Relaxed surfaces of MgPd5Te (P4/mmm)

Miller indices refer to the conventional cell with roughly a = 4.0 Å, c = 7.4 Å. A slab's termination, or an adsorbate's site, needn't be the most stable one. Unless it was free, the lattice is the bulk crystal's, which may come from another functional.

A (001) slab (4 Mg, 20 Pd and 4 Te atoms), relaxed in RPBE:
28
Lattice="5.8131 0 0 0 5.8131 0 0 0 29.1609" pbc="T T F"
Te 2.907 0 7.399
Pd 1.392 1.514 8.903
Pd 4.421 1.514 8.903
Pd 1.392 4.299 8.903
Pd 4.421 4.299 8.903
Mg 0 0 10.816
Mg 2.907 2.907 10.816
Pd 2.907 0 10.851
Pd 0 2.907 10.902
Pd 1.466 1.44 12.836
Pd 4.347 1.44 12.836
Pd 1.466 4.373 12.836
Pd 4.347 4.373 12.836
Te 0 2.907 14.541
Te 2.907 0 14.62
Pd 1.44 1.466 16.325
Pd 4.373 1.466 16.325
Pd 1.44 4.347 16.325
Pd 4.373 4.347 16.325
Mg 0 0 18.345
Pd 2.907 0 18.259
Pd 0 2.907 18.31
Mg 2.907 2.907 18.345
Pd 1.514 1.392 20.258
Pd 4.299 1.392 20.258
Pd 1.514 4.421 20.258
Pd 4.299 4.421 20.258
Te 0 2.907 21.762

A (001) slab with H added as an adsorbate (1 H, 8 Mg, 40 Pd and 8 Te atoms), relaxed in RPBE with the first 30 atoms held:
57
Lattice="5.8131 5.8131 0 -5.8131 5.8131 0 0 0 29.1609" pbc="T T F"
Te -2.907 5.813 6.149
Te 2.907 5.813 6.149
Pd -1.392 1.514 7.653
Pd 1.392 1.514 7.653
Pd -1.392 4.299 7.653
Pd 1.392 4.299 7.653
Pd -1.392 7.328 7.653
Pd 1.392 7.328 7.653
Pd -1.392 10.112 7.653
Pd 1.392 10.112 7.653
Mg 0 0 9.566
Mg -2.907 2.907 9.566
Mg 2.907 2.907 9.566
Pd -2.907 5.813 9.601
Mg 0 5.813 9.566
Pd 2.907 5.813 9.601
Pd 0 2.907 9.652
Pd 0 8.72 9.652
Pd -4.347 4.373 11.586
Pd -1.466 4.373 11.586
Pd 1.466 4.373 11.586
Pd 4.347 4.373 11.586
Pd -4.347 7.254 11.586
Pd -1.466 7.254 11.586
Pd 1.466 7.254 11.586
Pd 4.347 7.254 11.586
Te 0 2.907 13.291
Te 0 8.72 13.291
Te -2.907 5.813 13.37
Te 2.907 5.813 13.37
Pd -1.442 1.465 15.085
Pd 1.441 1.466 15.081
Pd -1.441 4.347 15.081
Pd 1.442 4.348 15.085
Pd -1.441 7.279 15.081
Pd 1.442 7.278 15.085
Pd -1.442 10.161 15.085
Pd 1.441 10.161 15.081
Pd -2.907 5.813 17.016
Pd 2.907 5.813 17.029
Mg -2.907 2.912 17.1
Pd 0 2.907 17.064
Mg -5.808 5.813 17.1
Mg -0.005 5.813 17.1
Mg -2.907 8.714 17.1
Pd 0 8.72 17.064
Pd -4.304 4.415 19.01
Pd -1.509 4.415 19.01
Pd 1.503 4.409 19.035
Pd 4.31 4.409 19.035
H 2.907 5.813 19.019
Pd -4.304 7.211 19.01
Pd -1.509 7.211 19.01
Pd 1.503 7.217 19.035
Pd 4.31 7.217 19.035
Te 0 2.907 20.545
Te 0 8.72 20.545

A (001) slab with H added as an adsorbate (1 H, 8 Mg, 40 Pd and 8 Te atoms), relaxed in RPBE with the first 30 atoms held:
57
Lattice="5.8131 5.8131 0 -5.8131 5.8131 0 0 0 29.1609" pbc="T T F"
Te -2.907 5.813 6.149
Te 2.907 5.813 6.149
Pd -1.392 1.514 7.653
Pd 1.392 1.514 7.653
Pd -1.392 4.299 7.653
Pd 1.392 4.299 7.653
Pd -1.392 7.328 7.653
Pd 1.392 7.328 7.653
Pd -1.392 10.112 7.653
Pd 1.392 10.112 7.653
Mg 0 0 9.566
Mg -2.907 2.907 9.566
Mg 2.907 2.907 9.566
Pd -2.907 5.813 9.601
Mg 0 5.813 9.566
Pd 2.907 5.813 9.601
Pd 0 2.907 9.652
Pd 0 8.72 9.652
Pd -4.347 4.373 11.586
Pd -1.466 4.373 11.586
Pd 1.466 4.373 11.586
Pd 4.347 4.373 11.586
Pd -4.347 7.254 11.586
Pd -1.466 7.254 11.586
Pd 1.466 7.254 11.586
Pd 4.347 7.254 11.586
Te 0 2.907 13.291
Te 0 8.72 13.291
Te -2.907 5.813 13.37
Te 2.907 5.813 13.37
Pd -1.441 1.47 15.078
Pd 1.437 1.467 15.077
Pd -1.445 4.35 15.079
Pd 1.443 4.353 15.083
Pd -1.445 7.277 15.079
Pd 1.443 7.273 15.083
Pd -1.441 10.157 15.078
Pd 1.437 10.159 15.077
Pd -2.928 5.813 17.025
Pd 2.933 5.813 17.027
Mg -2.92 2.919 17.085
Pd -0.005 2.919 17.054
Mg 2.893 2.894 17.085
Mg -0.011 5.813 17.102
Mg 5.812 5.813 17.08
Pd -0.005 8.707 17.054
Pd -4.325 4.4 19.03
Pd -1.536 4.41 19.007
Pd 1.526 4.426 18.984
Pd -4.325 7.227 19.03
Pd -1.536 7.217 19.007
Pd 1.526 7.2 18.984
Pd 4.329 4.375 19.061
Pd 4.329 7.252 19.061
H 5.276 5.813 19.31
Te 0.032 3.006 20.562
Te 0.032 8.62 20.562

A (001) slab with S added as an adsorbate (8 Mg, 40 Pd, 1 S and 8 Te atoms), relaxed in RPBE with the first 30 atoms held:
57
Lattice="5.8131 5.8131 0 -5.8131 5.8131 0 0 0 29.1609" pbc="T T F"
Te -2.907 5.813 6.149
Te 2.907 5.813 6.149
Pd -1.392 1.514 7.653
Pd 1.392 1.514 7.653
Pd -1.392 4.299 7.653
Pd 1.392 4.299 7.653
Pd -1.392 7.328 7.653
Pd 1.392 7.328 7.653
Pd -1.392 10.112 7.653
Pd 1.392 10.112 7.653
Mg 0 0 9.566
Mg -2.907 2.907 9.566
Mg 2.907 2.907 9.566
Pd -2.907 5.813 9.601
Mg 0 5.813 9.566
Pd 2.907 5.813 9.601
Pd 0 2.907 9.652
Pd 0 8.72 9.652
Pd -4.347 4.373 11.586
Pd -1.466 4.373 11.586
Pd 1.466 4.373 11.586
Pd 4.347 4.373 11.586
Pd -4.347 7.254 11.586
Pd -1.466 7.254 11.586
Pd 1.466 7.254 11.586
Pd 4.347 7.254 11.586
Te 0 2.907 13.291
Te 0 8.72 13.291
Te -2.907 5.813 13.37
Te 2.907 5.813 13.37
Pd -1.442 1.465 15.091
Pd 1.443 1.464 15.093
Pd -1.443 4.349 15.093
Pd 1.442 4.348 15.091
Pd -1.443 7.277 15.093
Pd 1.442 7.278 15.091
Pd -1.442 10.161 15.091
Pd 1.443 10.162 15.093
Pd -2.907 5.813 17.047
Pd 2.907 5.813 17.011
Mg -2.907 2.921 17.089
Pd 0 2.907 17.075
Mg -5.798 5.813 17.089
Mg -0.015 5.813 17.089
Mg -2.907 8.705 17.089
Pd 0 8.72 17.075
Pd -4.321 4.398 19.009
Pd -1.492 4.398 19.009
Pd 1.477 4.384 19.03
Pd 4.336 4.384 19.03
Pd -4.321 7.228 19.009
Pd -1.492 7.228 19.009
Pd 1.477 7.242 19.03
Pd 4.336 7.242 19.03
S 2.907 5.813 20.239
Te 0 2.907 20.613
Te 0 8.72 20.613
